Relaxed structures: In0.1875Al0.6875Ga0.125N/GaN on GaN(0001)

Each layer is strained to the substrate's lattice, and an alloy is one quasirandom cell.

A superlattice of the two layers (Al15Ga28In5N48), relaxed in r2SCAN:
96
Lattice="6.364 0 0 -3.182 5.5114 0 0 0 31.0182" pbc="T T T"
N -0.109 1.922 0.613
N -1.565 4.446 0.622
N 3.323 1.911 0.655
N 1.596 4.591 0.692
Al 4.809 0.925 1.248
Al 3.208 3.691 1.244
In 1.589 0.913 1.292
Al 0.004 3.667 1.281
N 4.931 0.894 3.131
N 3.208 3.796 3.123
N 0.012 3.633 3.216
N 1.489 0.89 3.401
Ga 1.617 4.608 3.837
Al -0.006 1.838 3.9
In 3.247 1.861 3.91
Ga -1.581 4.577 3.926
N -0.022 1.842 5.81
N 1.6 4.608 5.815
N -1.593 4.586 5.912
N 3.2 1.842 6.021
Al 1.574 0.946 6.448
Al 0.029 3.667 6.408
Al 4.79 0.912 6.48
Al 3.156 3.684 6.471
N 1.581 1.069 8.336
N 0.148 3.61 8.274
N 3.048 3.63 8.329
N 4.786 0.908 8.379
Al -0.004 1.866 8.947
Al 3.189 1.86 8.937
In -1.57 4.581 8.971
Al 1.587 4.586 8.987
N -0.123 1.934 10.825
N 3.307 1.919 10.844
N 1.578 4.592 10.912
N -1.578 4.455 11.068
Al 4.789 0.933 11.482
Al 3.173 3.679 11.532
In 1.578 0.961 11.579
Al 0.008 3.658 11.578
N 4.908 0.887 13.39
N 3.163 3.764 13.41
N 0.009 3.612 13.501
N 1.47 0.885 13.679
Ga 1.594 4.599 14.123
Al -0.025 1.826 14.178
In 3.228 1.841 14.218
Ga -1.605 4.558 14.156
N -0.043 1.831 16.086
N -1.615 4.566 16.128
N 1.574 4.591 16.105
N 3.166 1.829 16.321
Ga 1.541 0.897 16.78
Ga 4.773 0.898 16.82
Ga -0.017 3.661 16.76
Ga 3.158 3.687 16.817
N 1.559 0.904 18.739
N -0.014 3.665 18.724
N 4.767 0.903 18.763
N 3.162 3.679 18.761
Ga -0.014 1.832 19.385
Ga 3.16 1.826 19.357
Ga -1.604 4.584 19.379
Ga 1.57 4.582 19.392
N -0.01 1.834 21.334
N 3.17 1.83 21.318
N -1.598 4.586 21.331
N 1.578 4.586 21.339
Ga 1.583 0.914 21.961
Ga 4.76 0.916 21.96
Ga -0.011 3.669 21.971
Ga 3.174 3.665 21.959
N 1.589 0.916 23.913
N 4.769 0.918 23.913
N -0.005 3.671 23.921
N 3.181 3.67 23.912
Ga -0.001 1.832 24.549
Ga 3.178 1.834 24.549
Ga -1.595 4.592 24.549
Ga 1.59 4.591 24.54
N 0.007 1.834 26.502
N 3.185 1.837 26.502
N -1.588 4.596 26.502
N 1.599 4.594 26.487
Ga 1.598 0.92 27.147
Ga 4.778 0.914 27.128
Ga 0.01 3.678 27.117
Ga 3.183 3.676 27.129
N 1.605 0.921 29.115
N 4.783 0.911 29.074
N 0.021 3.683 29.058
N 3.186 3.68 29.078
Ga 3.214 1.85 29.721
Ga -0.005 1.857 29.7
Ga -1.572 4.573 29.705
Ga 1.597 4.592 29.733
